Relaxed structures from a DFT study of Zn on Al's site at the antiphase boundary on (110) in AlAs (F-43m)

They can include metastable forms and reference structures, such as a clean host or a free molecule. Learned potentials proposed many of the starting structures, and made any amorphous part.

A guest at one site (Al107As108Zn, charge -1), relaxed in r2SCAN:
216
Lattice="0 11.3577 0 -12.0466 0 0 0 0 36.3408" pbc="T T T"
Al -10.04 3.05 0.926
Al -2.007 3.05 0.926
Al -6.023 3.051 0.918
As -8.03 4.47 0.892
As -4.017 4.47 0.892
As 0 4.471 0.895
Al -10.043 8.733 0.918
Al -6.024 8.74 0.916
Al -2.004 8.733 0.918
As -8.034 10.154 0.896
As -4.013 10.154 0.896
As 0 10.155 0.885
Al -8.038 0.221 2.906
Al -4.009 0.221 2.906
Al 0 0.196 2.914
As -10.045 1.636 2.938
As -6.023 1.634 2.932
As -2.002 1.636 2.938
Al -8.029 5.9 2.895
Al -4.018 5.9 2.895
Al 0 5.894 2.903
As -10.036 7.309 2.925
As -6.024 7.32 2.926
As -2.011 7.309 2.926
Al -6.024 3.083 4.942
As -8.031 4.487 4.88
As -4.017 4.487 4.88
As 0 4.474 4.886
Al -10.068 8.773 4.927
Al -6.023 8.77 4.937
Al -1.979 8.773 4.927
As -8.038 10.159 4.889
As -4.008 10.16 4.889
As 0 10.17 4.893
Al -10.033 3.065 4.971
Al -2.014 3.065 4.971
As -10.076 1.522 6.896
As -6.024 1.534 6.89
As -1.972 1.523 6.896
As -10.041 7.228 6.892
As -6.023 7.226 6.893
As -2.006 7.228 6.892
Zn -0.001 0.041 7.025
Al -8.06 0.115 6.982
Al -3.987 0.115 6.983
Al -8.035 5.77 6.983
Al -4.012 5.77 6.983
Al 0 5.764 6.985
Al -8.044 9.856 8.947
Al -4.004 9.856 8.948
Al -0.001 9.891 8.899
As -10.032 2.717 9.043
As -6.023 2.718 9.048
As -2.015 2.717 9.043
Al -8.036 4.173 8.96
Al -4.011 4.173 8.96
Al 0 4.162 8.96
As -10.05 8.396 9.061
As -6.024 8.407 9.053
As -1.998 8.396 9.061
Al -10.049 1.184 10.997
Al -6.024 1.179 11.003
Al -1.998 1.184 10.997
Al -10.036 6.858 11.004
Al -6.024 6.866 11.008
Al -2.011 6.857 11.004
As -8.026 5.456 11.068
As -4.022 5.456 11.068
As 0 5.455 11.064
As -8.035 11.137 11.06
As -4.012 11.137 11.06
As 0 11.124 11.057
As -10.04 2.621 13.019
As -6.024 2.618 13.021
As -2.008 2.621 13.019
Al -8.031 4.037 13.05
Al -4.016 4.037 13.05
Al 0 4.04 13.048
As -10.04 8.302 13.019
As -6.024 8.307 13.022
As -2.007 8.302 13.019
Al -8.034 9.722 13.046
Al -4.013 9.722 13.046
Al 0 9.726 13.046
Al -10.041 1.204 15.032
Al -6.024 1.201 15.034
Al -2.007 1.204 15.032
Al -10.039 6.884 15.031
Al -6.024 6.883 15.032
Al -2.008 6.884 15.031
As -8.031 5.463 15.055
As -4.016 5.463 15.055
As 0 5.464 15.056
As -8.033 11.142 15.056
As -4.014 11.142 15.056
As 0 11.141 15.06
As -10.039 2.623 17.057
As -6.024 2.622 17.056
As -2.008 2.623 17.057
Al -8.031 4.044 17.051
Al -4.016 4.044 17.051
Al 0 4.045 17.051
As -10.039 8.3 17.057
As -6.024 8.301 17.056
As -2.008 8.3 17.057
Al -8.032 9.722 17.051
Al -4.015 9.722 17.051
Al 0 9.723 17.053
Al -10.039 1.204 19.068
Al -6.024 1.204 19.068
Al -2.008 1.204 19.068
As -8.031 5.463 19.058
As -4.016 5.463 19.058
As 0 5.463 19.058
Al -10.039 6.883 19.068
Al -6.024 6.883 19.068
Al -2.008 6.883 19.068
As -8.031 11.142 19.058
As -4.016 11.142 19.058
As 0 11.142 19.06
As -10.039 2.623 21.093
As -6.024 2.623 21.093
As -2.008 2.623 21.093
Al -8.031 4.041 21.054
Al -4.016 4.041 21.054
Al 0 4.041 21.054
As -10.039 8.302 21.093
As -6.024 8.302 21.093
As -2.008 8.302 21.093
Al -8.031 9.72 21.054
Al -4.016 9.72 21.054
Al 0 9.72 21.055
Al -10.039 1.182 23.097
Al -6.024 1.182 23.097
Al -2.008 1.182 23.097
As -8.031 5.454 23.05
As -4.016 5.454 23.05
As 0 5.454 23.051
Al -10.039 6.861 23.097
Al -6.024 6.861 23.097
Al -2.008 6.861 23.097
As -8.031 11.133 23.051
As -4.016 11.133 23.051
As 0 11.133 23.051
As -10.039 2.714 25.063
As -6.024 2.713 25.063
As -2.008 2.714 25.063
As -10.039 8.392 25.063
As -6.024 8.393 25.063
As -2.008 8.392 25.063
Al -8.031 4.175 25.154
Al -4.016 4.175 25.154
Al 0 4.175 25.154
Al -8.031 9.854 25.154
Al -4.016 9.854 25.154
Al 0 9.854 25.154
Al -8.031 0.081 27.138
Al -4.016 0.081 27.138
Al 0 0.082 27.137
Al -8.031 5.76 27.138
Al -4.016 5.76 27.138
Al 0 5.76 27.138
As -10.039 1.543 27.228
As -6.024 1.542 27.228
As -2.008 1.543 27.228
As -10.039 7.221 27.228
As -6.024 7.222 27.228
As -2.008 7.221 27.228
Al -10.039 3.074 29.196
Al -6.023 3.074 29.196
Al -2.008 3.074 29.196
As -8.031 4.481 29.24
As -4.016 4.481 29.24
As 0 4.481 29.24
Al -10.039 8.753 29.195
Al -6.023 8.753 29.196
Al -2.008 8.753 29.195
As -8.031 10.16 29.241
As -4.016 10.16 29.241
As 0 10.16 29.238
Al -8.032 0.215 31.239
Al -4.015 0.215 31.239
Al 0 0.215 31.235
As -10.039 1.634 31.198
As -6.023 1.633 31.198
As -2.008 1.634 31.198
Al -8.031 5.894 31.238
Al -4.016 5.894 31.238
Al 0 5.894 31.238
As -10.039 7.312 31.197
As -6.023 7.313 31.198
As -2.008 7.312 31.197
Al -10.039 3.053 33.226
Al -6.023 3.052 33.225
Al -2.008 3.053 33.226
As -8.031 4.473 33.233
As -4.016 4.473 33.232
As 0 4.473 33.233
Al -10.039 8.731 33.224
Al -6.023 8.732 33.225
Al -2.007 8.731 33.224
As -8.032 10.151 33.233
As -4.015 10.151 33.233
As 0 10.151 33.227
Al -8.033 0.213 35.242
Al -4.014 0.213 35.242
Al 0 0.212 35.235
As -10.04 1.636 35.235
As -6.023 1.633 35.234
As -2.007 1.636 35.235
Al -8.031 5.892 35.241
Al -4.016 5.892 35.241
Al 0 5.891 35.243
As -10.039 7.313 35.233
As -6.023 7.315 35.235
As -2.008 7.313 35.233

A guest at one site (Al107As108Zn, charge -1), relaxed in r2SCAN:
216
Lattice="0 11.3577 0 -12.0466 0 0 0 0 36.3408" pbc="T T T"
Al -10.039 3.034 0.932
Al -6.03 3.059 0.923
Al -2.002 3.059 0.923
As -12.042 4.475 0.9
As -8.037 4.475 0.9
As -4.016 4.473 0.897
Al -10.04 8.732 0.917
Al -6.02 8.739 0.908
Al -2.013 8.739 0.908
As -8.028 10.147 0.888
As -0.004 10.147 0.888
As -4.016 10.162 0.89
Al -12.02 0.231 2.884
Al -8.059 0.231 2.884
Al -4.016 0.232 2.896
As -10.04 1.639 2.929
As -6.032 1.634 2.932
As -2.001 1.634 2.932
Al -8.022 5.893 2.918
Al -4.016 5.905 2.9
Al -0.01 5.893 2.918
As -10.04 7.309 2.926
As -6.021 7.325 2.919
As -2.011 7.325 2.919
Zn -10.04 3.081 4.934
Al -6.046 3.107 4.928
Al -1.987 3.107 4.928
As -12.041 4.481 4.879
As -8.039 4.481 4.878
As -4.016 4.476 4.879
Al -10.039 8.757 4.929
Al -6.029 8.764 4.931
Al -2.004 8.764 4.931
As -12.044 10.168 4.88
As -8.034 10.167 4.88
As -4.016 10.165 4.882
As -6.032 1.544 6.883
As -2 1.544 6.883
As -10.039 1.556 6.884
As -10.039 7.213 6.888
As -6.027 7.224 6.896
As -2.005 7.224 6.896
Al -12.022 0.094 6.987
Al -8.057 0.094 6.987
Al -4.016 0.099 6.979
Al -8.027 5.75 6.955
Al -4.016 5.767 6.972
Al -0.004 5.75 6.955
Al -12.034 4.17 8.948
Al -8.045 4.17 8.948
As -6.027 2.716 9.049
As -2.005 2.716 9.049
Al -4.016 4.171 8.952
As -10.04 8.393 9.049
Al -8.026 9.849 8.953
Al -0.007 9.849 8.953
Al -4.017 9.86 8.958
As -10.039 2.697 9.06
As -6.017 8.394 9.06
As -2.016 8.394 9.06
Al -10.039 1.185 11.015
Al -6.027 1.183 11.006
Al -2.005 1.183 11.006
Al -10.04 6.86 11.005
Al -6.023 6.856 11.01
Al -2.01 6.856 11.01
As -4.016 5.449 11.065
As -8.032 5.453 11.062
As -0.001 5.453 11.062
As -8.033 11.132 11.066
As -4.016 11.139 11.068
As 0.001 11.132 11.065
As -10.04 2.622 13.032
As -6.026 2.622 13.023
As -2.007 2.622 13.023
As -10.039 8.3 13.021
As -6.023 8.3 13.023
As -2.009 8.3 13.023
Al -8.033 4.042 13.051
Al -4.016 4.037 13.052
Al 0.001 4.042 13.051
Al -8.031 9.719 13.051
Al -4.016 9.719 13.051
Al -0.001 9.719 13.051
Al -10.039 1.203 15.041
Al -6.025 1.203 15.036
Al -2.007 1.203 15.036
Al -10.039 6.883 15.036
Al -6.024 6.882 15.037
Al -2.009 6.882 15.037
As -8.032 5.463 15.058
As -4.016 5.462 15.058
As -0.001 5.463 15.058
As -8.032 11.14 15.059
As -4.016 11.142 15.058
As 0 11.14 15.059
As -10.04 2.622 17.062
As -6.024 2.621 17.058
As -2.008 2.621 17.058
Al -8.032 4.044 17.054
Al -4.016 4.043 17.054
Al -0.001 4.044 17.054
As -10.04 8.3 17.059
As -6.024 8.3 17.059
As -2.009 8.3 17.059
Al -8.032 9.722 17.055
Al -4.016 9.723 17.054
Al -0.001 9.722 17.055
Al -10.04 1.204 19.073
Al -6.024 1.204 19.071
Al -2.008 1.204 19.071
As -8.032 5.463 19.06
As -4.016 5.462 19.06
As -0.001 5.463 19.06
Al -10.04 6.882 19.071
Al -6.024 6.882 19.072
Al -2.009 6.882 19.071
As -8.032 11.141 19.06
As -4.016 11.142 19.06
As -0.001 11.141 19.06
As -10.04 2.623 21.096
As -6.024 2.622 21.095
As -2.008 2.622 21.095
Al -8.032 4.041 21.057
Al -4.016 4.041 21.057
Al -0.001 4.041 21.057
As -10.04 8.301 21.095
As -6.024 8.301 21.095
As -2.009 8.301 21.095
Al -8.032 9.719 21.057
Al -4.016 9.72 21.057
Al -0.001 9.72 21.057
Al -10.04 1.182 23.1
Al -6.024 1.182 23.1
Al -2.008 1.182 23.1
As -8.032 5.454 23.052
As -4.016 5.454 23.052
As -0.001 5.454 23.052
Al -10.04 6.861 23.1
Al -6.024 6.861 23.1
Al -2.009 6.861 23.1
As -8.032 11.133 23.052
As -4.016 11.133 23.052
As -0.001 11.133 23.052
As -10.04 2.713 25.063
As -6.024 2.713 25.064
As -2.008 2.713 25.064
As -10.04 8.392 25.064
As -6.024 8.392 25.064
As -2.009 8.392 25.064
Al -8.032 4.175 25.156
Al -4.016 4.174 25.156
Al -0.001 4.175 25.156
Al -8.032 9.853 25.156
Al -4.016 9.854 25.156
Al -0.001 9.853 25.156
Al -8.032 0.081 27.14
Al -4.016 0.081 27.14
Al -0.001 0.081 27.14
Al -8.032 5.759 27.14
Al -4.016 5.759 27.14
Al -0.001 5.759 27.14
As -10.04 1.542 27.228
As -6.024 1.542 27.23
As -2.008 1.542 27.23
As -10.04 7.221 27.229
As -6.024 7.221 27.229
As -2.009 7.221 27.229
Al -10.04 3.075 29.195
Al -6.024 3.074 29.198
Al -2.008 3.074 29.198
As -8.032 4.481 29.241
As -4.016 4.48 29.241
As -0.001 4.481 29.241
Al -10.04 8.753 29.197
Al -6.024 8.753 29.197
Al -2.009 8.753 29.197
As -8.032 10.159 29.24
As -4.016 10.16 29.241
As -0.001 10.159 29.24
Al -8.032 0.215 31.239
Al -4.016 0.216 31.24
Al 0 0.215 31.239
As -10.04 1.633 31.193
As -6.025 1.633 31.198
As -2.008 1.633 31.198
Al -8.032 5.895 31.24
Al -4.016 5.894 31.24
Al -0.001 5.895 31.24
As -10.04 7.313 31.198
As -6.023 7.312 31.197
As -2.009 7.312 31.197
Al -10.04 3.052 33.22
Al -6.026 3.054 33.226
Al -2.006 3.054 33.226
As -8.033 4.474 33.233
As -4.016 4.47 33.232
As 0 4.474 33.233
Al -10.04 8.731 33.226
Al -6.024 8.732 33.225
Al -2.009 8.732 33.225
As -8.031 10.151 33.232
As -4.016 10.153 33.234
As -0.001 10.151 33.232
Al -12.044 0.215 35.241
Al -8.035 0.215 35.241
Al -4.016 0.223 35.239
As -10.04 1.639 35.225
As -6.027 1.639 35.236
As -2.006 1.639 35.236
Al -8.032 5.889 35.247
Al -4.016 5.889 35.242
Al 0 5.889 35.247
As -10.04 7.312 35.233
As -6.023 7.311 35.231
As -2.01 7.311 35.231

A guest at one site (Al107As108Zn, charge -1), relaxed in r2SCAN:
216
Lattice="0 11.3577 0 -12.0466 0 0 0 0 36.3408" pbc="T T T"
Al -10.032 3.049 0.939
Al -2.015 3.049 0.939
Al -6.023 3.064 0.918
As -8.03 4.483 0.887
As -4.017 4.483 0.887
As 0 4.469 0.893
Al -10.064 8.748 0.9
Al -1.982 8.748 0.9
Al -6.023 8.752 0.91
As -8.039 10.155 0.899
As -4.008 10.155 0.899
As 0 10.151 0.893
Al -8.053 0.249 2.89
Al -3.993 0.249 2.89
Zn 0 0.22 2.879
As -10.049 1.633 2.925
As -6.023 1.631 2.925
As -1.998 1.633 2.925
Al -8.035 5.909 2.888
Al -4.012 5.909 2.888
Al 0 5.902 2.888
As -10.041 7.322 2.923
As -6.023 7.321 2.923
As -2.005 7.322 2.923
Al -10.03 3.072 4.894
Al -6.023 3.085 4.917
Al -2.016 3.072 4.894
As -8.028 4.493 4.883
As -4.018 4.493 4.883
As 0 4.478 4.877
Al -10.068 8.769 4.933
Al -6.023 8.772 4.922
Al -1.979 8.769 4.933
As -8.039 10.16 4.871
As -4.007 10.16 4.871
As 0 10.168 4.873
As -10.045 1.543 6.878
As -6.024 1.54 6.883
As -2.002 1.543 6.878
As -10.034 7.215 6.892
As -6.023 7.23 6.891
As -2.013 7.215 6.892
Al -8.038 0.085 6.966
Al -4.009 0.085 6.966
Al 0 0.064 6.962
Al -8.025 5.764 6.981
Al -4.021 5.764 6.981
Al 0 5.759 6.972
As -10.038 2.71 9.047
As -2.008 2.71 9.047
Al -8.029 4.169 8.956
Al -4.017 4.169 8.956
Al 0 4.17 8.953
Al -8.034 9.856 8.952
Al -4.012 9.856 8.952
Al 0 9.862 8.959
As -6.023 2.707 9.052
As -10.041 8.393 9.054
As -6.023 8.4 9.056
As -2.006 8.393 9.054
Al -10.04 1.183 11.007
Al -6.023 1.177 11.01
Al -2.007 1.183 11.007
Al -10.039 6.86 11.008
Al -6.023 6.861 11.008
Al -2.008 6.86 11.008
As -8.031 5.454 11.064
As -4.016 5.454 11.064
As 0 5.453 11.063
As -8.033 11.132 11.065
As -4.014 11.132 11.065
As 0 11.133 11.073
As -10.039 2.622 13.022
As -6.023 2.621 13.022
As -2.008 2.622 13.022
As -10.039 8.299 13.024
As -6.023 8.3 13.023
As -2.007 8.299 13.024
Al -8.031 4.04 13.052
Al -4.016 4.04 13.052
Al 0 4.041 13.052
Al -8.032 9.718 13.053
Al -4.015 9.718 13.053
Al 0 9.719 13.057
Al -10.039 1.203 15.038
Al -6.023 1.203 15.037
Al -2.008 1.203 15.038
Al -10.039 6.881 15.039
Al -6.023 6.882 15.038
Al -2.008 6.881 15.039
As -8.031 5.462 15.058
As -4.016 5.462 15.058
As 0 5.462 15.058
As -8.031 11.141 15.058
As -4.015 11.141 15.058
As 0 11.141 15.061
As -10.039 2.621 17.059
As -6.023 2.62 17.059
As -2.008 2.621 17.059
Al -8.031 4.043 17.056
Al -4.016 4.043 17.056
Al 0 4.043 17.056
As -10.039 8.3 17.059
As -6.023 8.3 17.059
As -2.008 8.3 17.059
Al -8.031 9.722 17.056
Al -4.015 9.722 17.056
Al 0 9.722 17.057
Al -10.039 1.203 19.073
Al -6.023 1.203 19.073
Al -2.008 1.203 19.073
As -8.031 5.462 19.06
As -4.016 5.462 19.06
As 0 5.462 19.06
Al -10.039 6.882 19.073
Al -6.023 6.882 19.073
Al -2.008 6.882 19.073
As -8.031 11.141 19.06
As -4.016 11.141 19.06
As 0 11.141 19.061
As -10.039 2.622 21.095
As -6.023 2.621 21.095
As -2.008 2.622 21.095
Al -8.031 4.04 21.059
Al -4.016 4.04 21.059
Al 0 4.04 21.059
As -10.039 8.3 21.095
As -6.023 8.3 21.095
As -2.008 8.3 21.095
Al -8.031 9.719 21.059
Al -4.016 9.719 21.059
Al 0 9.719 21.059
Al -10.039 1.181 23.102
Al -6.023 1.181 23.102
Al -2.008 1.181 23.102
As -8.031 5.453 23.052
As -4.016 5.453 23.052
As 0 5.453 23.052
Al -10.039 6.86 23.102
Al -6.023 6.86 23.102
Al -2.008 6.86 23.102
As -8.031 11.132 23.052
As -4.016 11.132 23.052
As 0 11.132 23.051
As -10.039 2.712 25.065
As -6.023 2.712 25.065
As -2.008 2.712 25.065
As -10.039 8.391 25.064
As -6.023 8.391 25.065
As -2.008 8.391 25.064
Al -8.031 4.173 25.158
Al -4.016 4.173 25.158
Al 0 4.173 25.158
Al -8.031 9.853 25.158
Al -4.015 9.853 25.158
Al 0 9.853 25.156
Al -8.032 0.08 27.143
Al -4.015 0.08 27.143
Al 0 0.081 27.139
Al -8.031 5.759 27.142
Al -4.016 5.759 27.142
Al 0 5.758 27.142
As -10.039 1.542 27.231
As -6.023 1.541 27.231
As -2.008 1.542 27.231
As -10.039 7.22 27.229
As -6.023 7.22 27.23
As -2.008 7.22 27.229
Al -10.039 3.074 29.201
Al -6.023 3.073 29.201
Al -2.008 3.074 29.201
As -8.03 4.48 29.241
As -4.016 4.48 29.241
As 0 4.48 29.242
Al -10.039 8.752 29.199
Al -6.023 8.753 29.2
Al -2.007 8.752 29.199
As -8.032 10.159 29.242
As -4.015 10.159 29.242
As 0 10.159 29.236
Al -8.033 0.215 31.242
Al -4.013 0.215 31.242
Al 0 0.214 31.236
As -10.04 1.634 31.199
As -6.023 1.63 31.198
As -2.007 1.634 31.199
Al -8.031 5.894 31.241
Al -4.016 5.894 31.241
Al 0 5.893 31.243
As -10.039 7.311 31.197
As -6.023 7.313 31.2
As -2.008 7.311 31.197
Al -10.04 3.049 33.234
Al -2.007 3.049 33.234
Al -6.023 3.05 33.227
As -8.03 4.469 33.232
As -4.017 4.469 33.232
As 0 4.47 33.234
Al -10.042 8.733 33.226
Al -6.023 8.74 33.225
Al -2.004 8.733 33.226
As -8.034 10.155 33.236
As -4.013 10.155 33.236
As 0 10.155 33.224
Al -8.037 0.219 35.248
Al -4.009 0.219 35.248
As -10.045 1.636 35.242
As -6.023 1.636 35.238
As -2.001 1.636 35.242
Al -8.027 5.898 35.234
Al -4.019 5.898 35.234
Al 0 5.892 35.243
As -10.035 7.308 35.228
As -6.023 7.323 35.231
As -2.012 7.308 35.228
Al 0 0.192 35.256

A guest at one site (Al107As108Zn, charge -1), relaxed in r2SCAN:
216
Lattice="0 11.3577 0 -12.0466 0 0 0 0 36.3408" pbc="T T T"
Zn -10.039 3.056 0.91
Al -6.047 3.089 0.905
Al -1.985 3.089 0.905
As -12.038 4.473 0.89
As -8.041 4.473 0.89
As -4.016 4.471 0.89
Al -10.039 8.74 0.905
Al -6.028 8.747 0.905
Al -2.004 8.747 0.905
As -12.045 10.163 0.891
As -8.034 10.162 0.891
As -4.016 10.161 0.89
Al -12.022 0.231 2.895
Al -8.056 0.231 2.895
Al -4.016 0.235 2.884
As -10.039 1.635 2.927
As -6.031 1.637 2.916
As -2.001 1.637 2.916
Al -8.023 5.892 2.855
Al -4.016 5.906 2.876
Al -0.008 5.892 2.855
As -10.039 7.309 2.92
As -6.021 7.323 2.925
As -2.01 7.323 2.925
Al -10.039 3.062 4.899
Al -6.03 3.082 4.911
Al -2.002 3.082 4.911
As -12.042 4.486 4.869
As -8.036 4.486 4.869
As -4.016 4.483 4.872
Al -10.039 8.753 4.915
Al -6.019 8.757 4.924
Al -2.013 8.757 4.924
As -8.026 10.152 4.882
As -4.016 10.168 4.879
As -0.006 10.152 4.882
As -6.026 1.545 6.885
As -2.006 1.545 6.885
As -10.039 1.551 6.889
As -10.039 7.218 6.887
As -6.022 7.216 6.89
As -2.01 7.216 6.89
Al -12.042 0.084 6.972
Al -8.036 0.084 6.972
Al -4.016 0.089 6.975
Al -8.032 5.755 6.968
Al -4.016 5.755 6.973
Al 0.001 5.755 6.968
Al -12.045 4.173 8.956
Al -8.034 4.173 8.956
Al -4.016 4.17 8.957
Al -8.032 9.854 8.955
Al -4.016 9.854 8.955
Al 0 9.854 8.955
As -10.039 2.711 9.06
As -6.026 2.712 9.053
As -2.006 2.712 9.053
As -10.039 8.392 9.051
As -6.024 8.392 9.053
As -2.008 8.392 9.053
Al -10.039 1.181 11.015
Al -6.025 1.18 11.011
Al -2.007 1.18 11.011
Al -10.039 6.861 11.01
Al -6.024 6.861 11.011
Al -2.008 6.861 11.011
As -8.031 5.455 11.065
As -4.016 5.454 11.065
As -0.001 5.455 11.065
As -8.032 11.131 11.067
As -4.016 11.132 11.066
As 0 11.131 11.067
As -10.039 2.622 13.026
As -6.024 2.621 13.023
As -2.008 2.621 13.023
As -10.039 8.3 13.024
As -6.023 8.3 13.024
As -2.009 8.3 13.024
Al -8.032 4.041 13.054
Al -4.016 4.04 13.054
Al 0 4.041 13.055
Al -8.031 9.718 13.056
Al -4.016 9.719 13.055
Al -0.001 9.718 13.056
Al -10.039 1.203 15.042
Al -6.024 1.203 15.04
Al -2.008 1.203 15.04
Al -10.039 6.881 15.04
Al -6.023 6.881 15.041
Al -2.008 6.881 15.041
As -8.031 5.462 15.059
As -4.016 5.461 15.058
As -0.001 5.462 15.059
As -8.031 11.141 15.059
As -4.016 11.141 15.059
As 0 11.141 15.059
As -10.039 2.621 17.061
As -6.024 2.621 17.06
As -2.008 2.621 17.06
Al -8.031 4.043 17.058
Al -4.016 4.043 17.058
Al 0 4.043 17.058
As -10.039 8.3 17.06
As -6.024 8.3 17.06
As -2.008 8.3 17.06
Al -8.031 9.722 17.058
Al -4.016 9.722 17.058
Al -0.001 9.722 17.058
Al -10.039 1.203 19.076
Al -6.024 1.203 19.076
Al -2.008 1.203 19.076
As -8.031 5.462 19.061
As -4.016 5.462 19.061
As -0.001 5.462 19.061
Al -10.039 6.882 19.076
Al -6.024 6.882 19.076
Al -2.008 6.882 19.076
As -8.031 11.141 19.061
As -4.016 11.141 19.061
As 0 11.141 19.061
As -10.039 2.622 21.095
As -6.024 2.621 21.096
As -2.008 2.621 21.096
Al -8.031 4.04 21.061
Al -4.016 4.04 21.061
Al -0.001 4.04 21.061
As -10.039 8.3 21.096
As -6.024 8.3 21.096
As -2.008 8.3 21.096
Al -8.031 9.719 21.061
Al -4.016 9.719 21.061
Al -0.001 9.719 21.061
Al -10.039 1.181 23.103
Al -6.024 1.181 23.105
Al -2.008 1.181 23.105
As -8.031 5.454 23.053
As -4.016 5.453 23.054
As -0.001 5.454 23.053
Al -10.039 6.86 23.104
Al -6.024 6.86 23.104
Al -2.008 6.86 23.104
As -8.032 11.132 23.053
As -4.016 11.132 23.053
As 0 11.132 23.053
As -10.039 2.712 25.063
As -6.024 2.712 25.066
As -2.008 2.712 25.066
As -10.039 8.391 25.066
As -6.024 8.391 25.066
As -2.008 8.391 25.066
Al -8.032 4.174 25.161
Al -4.016 4.173 25.161
Al 0 4.174 25.16
Al -8.032 9.853 25.16
Al -4.016 9.853 25.161
Al 0 9.853 25.16
Al -8.032 0.08 27.144
Al -4.016 0.08 27.145
Al 0 0.08 27.144
Al -8.032 5.759 27.145
Al -4.016 5.759 27.145
Al 0 5.759 27.145
As -10.039 1.543 27.229
As -6.024 1.541 27.232
As -2.008 1.541 27.232
As -10.039 7.221 27.232
As -6.023 7.22 27.231
As -2.009 7.22 27.231
Al -10.039 3.075 29.198
Al -6.026 3.075 29.203
Al -2.006 3.075 29.203
As -8.032 4.483 29.244
As -4.016 4.478 29.242
As 0 4.483 29.244
Al -10.039 8.753 29.204
Al -6.024 8.753 29.202
Al -2.008 8.753 29.202
As -8.031 10.159 29.242
As -4.016 10.161 29.244
As -0.001 10.159 29.242
Al -12.044 0.217 31.243
Al -8.035 0.217 31.243
Al -4.016 0.224 31.241
As -10.039 1.637 31.191
As -6.026 1.637 31.202
As -2.005 1.637 31.202
Al -8.032 5.892 31.25
Al -4.016 5.892 31.243
Al 0 5.892 31.25
As -10.039 7.311 31.2
As -6.022 7.309 31.197
As -2.01 7.309 31.197
Al -10.039 3.034 33.243
Al -6.03 3.06 33.233
Al -2.002 3.06 33.233
As -12.041 4.475 33.241
As -8.038 4.475 33.241
As -4.016 4.474 33.238
Al -10.039 8.733 33.228
Al -6.02 8.739 33.219
Al -2.012 8.739 33.22
As -8.028 10.147 33.23
As -0.004 10.147 33.23
As -4.016 10.162 33.232
Al -12.021 0.23 35.226
Al -8.058 0.23 35.226
Al -4.016 0.233 35.236
As -10.039 1.639 35.236
As -6.032 1.638 35.239
As -2 1.638 35.239
Al -4.016 5.904 35.243
As -10.039 7.311 35.234
As -6.022 7.325 35.228
As -2.01 7.325 35.228
Al -8.024 5.889 35.263
Al -0.008 5.889 35.263
